Relaxed structures: Ca2C3

In Ca2C3, every C atom was replaced by Si or Ge. Each began in the structure of Ca2C3, and the atoms and the lattice relaxed within its symmetry.

Ca2C3 (C2/m), relaxed in r2SCAN+rVV10:
{"group": "C2/m", "cell": {"a": 5.366, "b": 5.258, "c": 5.279, "beta": 104.36}, "sites": [["C", "2a", 0, 0, 0], ["C", "4i", 0.1834, 0, 0.222], ["Ca", "4i", 0.1872, 0.5, 0.2821]]}

Ca2Si3 (C2/m), unstable to distortion according to a learned potential, relaxed in PBEsol:
{"group": "C2/m", "cell": {"a": 5.958, "b": 5.784, "c": 6.5, "beta": 96.71}, "sites": [["Ca", "4i", 0.0905, 0.5, 0.2507], ["Si", "2a", 0, 0, 0], ["Si", "4i", 0.1145, 0, 0.361]]}

Ca2Si3 (C2/m), unstable to distortion according to a learned potential, relaxed in r2SCAN+rVV10:
{"group": "C2/m", "cell": {"a": 6.033, "b": 5.886, "c": 6.482, "beta": 96.15}, "sites": [["Ca", "4i", 0.0932, 0.5, 0.2532], ["Si", "2a", 0, 0, 0], ["Si", "4i", 0.1128, 0, 0.3573]]}

Ca2Ge3 (C2/m), unstable to distortion according to a learned potential, relaxed in PBEsol:
{"group": "C2/m", "cell": {"a": 5.945, "b": 5.806, "c": 6.911, "beta": 98.12}, "sites": [["Ca", "4i", 0.0867, 0.5, 0.2455], ["Ge", "2a", 0, 0, 0], ["Ge", "4i", 0.1244, 0, 0.3707]]}

Ca2Ge3 (C2/m), unstable to distortion according to a learned potential, relaxed in r2SCAN+rVV10:
{"group": "C2/m", "cell": {"a": 6.01, "b": 5.891, "c": 6.866, "beta": 97.34}, "sites": [["Ca", "4i", 0.0897, 0.5, 0.249], ["Ge", "2a", 0, 0, 0], ["Ge", "4i", 0.1207, 0, 0.3665]]}
